Relaxed structures from a DFT study of atomic Ir adsorbed on Ir(211) precovered with 5.5 H per nm²

They can include metastable forms and reference structures, such as a clean host or a free molecule. Learned potentials proposed many of the starting structures, and made any amorphous part.

A slab (H6Ir73), relaxed in rev-vdW-DF2 with the first 36 atoms held:
79
Lattice="10.5678 0 0 -2.1136 10.3543 0 0 0 22.5" pbc="T T F"
Ir 9.511 0.863 6
Ir 7.397 2.589 6
Ir 5.284 4.314 6
Ir 3.17 6.04 6
Ir 1.057 7.766 6
Ir -1.057 9.492 6
Ir 3.523 0 6.788
Ir 1.409 1.726 6.788
Ir -0.705 3.451 6.788
Ir 7.75 5.177 6.788
Ir 5.636 6.903 6.788
Ir 3.523 8.629 6.788
Ir 5.988 0.863 7.575
Ir 3.875 2.589 7.575
Ir 1.761 4.314 7.575
Ir -0.352 6.04 7.575
Ir 8.102 7.766 7.575
Ir 5.988 9.492 7.575
Ir 0 0 8.363
Ir 8.454 1.726 8.363
Ir 6.341 3.451 8.363
Ir 4.227 5.177 8.363
Ir 2.114 6.903 8.363
Ir 0 8.629 8.363
Ir 2.466 0.863 9.151
Ir 0.352 2.589 9.151
Ir 8.806 4.314 9.151
Ir 6.693 6.04 9.151
Ir 4.579 7.766 9.151
Ir 2.466 9.492 9.151
Ir 7.045 0 9.938
Ir 4.932 1.726 9.938
Ir 2.818 3.451 9.938
Ir 0.705 5.177 9.938
Ir -1.409 6.903 9.938
Ir 7.045 8.629 9.938
Ir 9.502 0.851 10.709
Ir 7.384 2.568 10.712
Ir 5.265 4.297 10.717
Ir 3.154 6.02 10.706
Ir 1.044 7.744 10.717
Ir -1.074 9.474 10.712
Ir 1.392 1.708 11.46
Ir 9.849 3.431 11.46
Ir 7.735 5.157 11.467
Ir 5.616 6.885 11.472
Ir 3.509 8.605 11.472
Ir 1.392 10.335 11.467
Ir 6.008 0.869 12.268
Ir 3.878 2.596 12.279
Ir 1.759 4.311 12.255
Ir -0.345 6.044 12.279
Ir 8.104 7.786 12.268
Ir 5.996 9.501 12.262
Ir 0.015 0.013 13.132
Ir 8.464 1.743 13.132
Ir 6.351 3.455 13.108
Ir 4.272 5.156 13.119
Ir 2.084 6.942 13.119
Ir 0.002 8.64 13.108
Ir 2.45 0.853 13.776
Ir 0.337 2.569 13.77
Ir 8.801 4.297 13.776
Ir 6.699 6.014 13.787
Ir 2.439 9.493 13.787
Ir 4.55 7.729 13.864
Ir 4.891 1.65 14.548
Ir 9.093 6.848 14.547
Ir 6.985 8.555 14.544
Ir 4.872 10.281 14.544
Ir 2.793 3.397 14.578
Ir 0.656 5.142 14.578
Ir 3.133 5.994 15.225
H 6.274 1.18 15.613
H 4.13 2.832 15.65
H -0.163 6.339 15.65
H 8.356 8.11 15.613
H 6.252 9.815 15.601
H 2 4.605 15.84

A slab (H6Ir73), relaxed in rev-vdW-DF2 with the first 36 atoms held:
79
Lattice="10.5678 0 0 -2.1136 10.3543 0 0 0 22.5" pbc="T T F"
Ir 9.511 0.863 6
Ir 7.397 2.589 6
Ir 5.284 4.314 6
Ir 3.17 6.04 6
Ir 1.057 7.766 6
Ir -1.057 9.492 6
Ir 3.523 0 6.788
Ir 1.409 1.726 6.788
Ir -0.705 3.451 6.788
Ir 7.75 5.177 6.788
Ir 5.636 6.903 6.788
Ir 3.523 8.629 6.788
Ir 5.988 0.863 7.575
Ir 3.875 2.589 7.575
Ir 1.761 4.314 7.575
Ir -0.352 6.04 7.575
Ir 8.102 7.766 7.575
Ir 5.988 9.492 7.575
Ir 0 0 8.363
Ir 8.454 1.726 8.363
Ir 6.341 3.451 8.363
Ir 4.227 5.177 8.363
Ir 2.114 6.903 8.363
Ir 0 8.629 8.363
Ir 2.466 0.863 9.151
Ir 0.352 2.589 9.151
Ir 8.806 4.314 9.151
Ir 6.693 6.04 9.151
Ir 4.579 7.766 9.151
Ir 2.466 9.492 9.151
Ir 7.045 0 9.938
Ir 4.932 1.726 9.938
Ir 2.818 3.451 9.938
Ir 0.705 5.177 9.938
Ir -1.409 6.903 9.938
Ir 7.045 8.629 9.938
Ir 9.496 0.843 10.707
Ir 7.387 2.566 10.717
Ir 5.268 4.299 10.712
Ir 3.161 6.028 10.71
Ir 1.044 7.746 10.711
Ir -1.078 9.476 10.72
Ir 1.393 1.709 11.467
Ir 9.85 3.428 11.468
Ir 7.731 5.162 11.47
Ir 5.62 6.884 11.469
Ir 3.511 8.606 11.462
Ir 1.395 10.335 11.467
Ir 5.987 0.873 12.269
Ir 3.876 2.61 12.271
Ir 1.765 4.318 12.267
Ir -0.332 6.047 12.271
Ir 8.11 7.767 12.274
Ir 5.987 9.487 12.253
Ir 8.425 1.771 13.12
Ir 6.344 3.463 13.102
Ir 4.233 5.185 13.117
Ir 2.121 6.923 13.128
Ir 0.009 8.636 13.104
Ir -2.062 10.335 13.124
Ir 2.477 0.838 13.785
Ir 8.788 4.319 13.789
Ir 6.691 6.001 13.8
Ir 4.534 7.765 13.791
Ir 2.466 9.481 13.78
Ir 0.32 2.553 13.852
Ir 4.874 1.674 14.547
Ir 2.758 3.378 14.549
Ir 0.653 5.108 14.548
Ir 9.141 6.838 14.551
Ir 7.032 8.634 14.592
Ir 4.91 10.337 14.562
H 5.922 7.192 15.04
Ir 9.428 0.782 15.228
H 6.203 1.186 15.636
H 4.13 2.931 15.615
H 2.032 4.639 15.607
H -0.046 6.376 15.615
H 8.413 8.083 15.617

A slab (H6Ir73), relaxed in rev-vdW-DF2 with the first 36 atoms held:
79
Lattice="10.5678 0 0 -2.1136 10.3543 0 0 0 22.5" pbc="T T F"
Ir 9.511 0.863 6
Ir 7.397 2.589 6
Ir 5.284 4.314 6
Ir 3.17 6.04 6
Ir 1.057 7.766 6
Ir -1.057 9.492 6
Ir 3.523 0 6.788
Ir 1.409 1.726 6.788
Ir -0.705 3.451 6.788
Ir 7.75 5.177 6.788
Ir 5.636 6.903 6.788
Ir 3.523 8.629 6.788
Ir 5.988 0.863 7.575
Ir 3.875 2.589 7.575
Ir 1.761 4.314 7.575
Ir -0.352 6.04 7.575
Ir 8.102 7.766 7.575
Ir 5.988 9.492 7.575
Ir 0 0 8.363
Ir 8.454 1.726 8.363
Ir 6.341 3.451 8.363
Ir 4.227 5.177 8.363
Ir 2.114 6.903 8.363
Ir 0 8.629 8.363
Ir 2.466 0.863 9.151
Ir 0.352 2.589 9.151
Ir 8.806 4.314 9.151
Ir 6.693 6.04 9.151
Ir 4.579 7.766 9.151
Ir 2.466 9.492 9.151
Ir 7.045 0 9.938
Ir 4.932 1.726 9.938
Ir 2.818 3.451 9.938
Ir 0.705 5.177 9.938
Ir -1.409 6.903 9.938
Ir 7.045 8.629 9.938
Ir 9.495 0.842 10.707
Ir 7.388 2.565 10.716
Ir 5.268 4.296 10.714
Ir 3.157 6.027 10.711
Ir 1.044 7.748 10.71
Ir -1.079 9.475 10.719
Ir 1.389 1.705 11.471
Ir 9.85 3.43 11.471
Ir 7.732 5.16 11.466
Ir 5.613 6.877 11.469
Ir 3.507 8.608 11.459
Ir 1.395 10.338 11.469
Ir 5.986 9.488 12.247
Ir 5.988 0.875 12.269
Ir 3.876 2.609 12.278
Ir 1.765 4.318 12.274
Ir -0.329 6.049 12.269
Ir 8.112 7.766 12.269
Ir 8.423 1.771 13.125
Ir 6.353 3.461 13.106
Ir 2.12 6.93 13.132
Ir 0.013 8.633 13.105
Ir -2.063 10.335 13.128
Ir 4.257 5.209 13.154
Ir 2.473 0.839 13.786
Ir 8.783 4.32 13.788
Ir 6.698 6.044 13.784
Ir 4.577 7.779 13.779
Ir 2.465 9.476 13.778
Ir 0.321 2.548 13.851
Ir 4.878 1.651 14.55
Ir 0.631 5.106 14.55
Ir 9.121 6.84 14.547
Ir 2.76 3.381 14.579
Ir 7.013 8.606 14.56
Ir 4.916 10.319 14.557
H 3.894 4.788 14.812
Ir 9.43 0.767 15.228
H 6.2 1.16 15.643
H -0.071 6.358 15.624
H 8.366 8.047 15.628
H 4.024 2.745 15.696
H 1.876 4.489 15.691
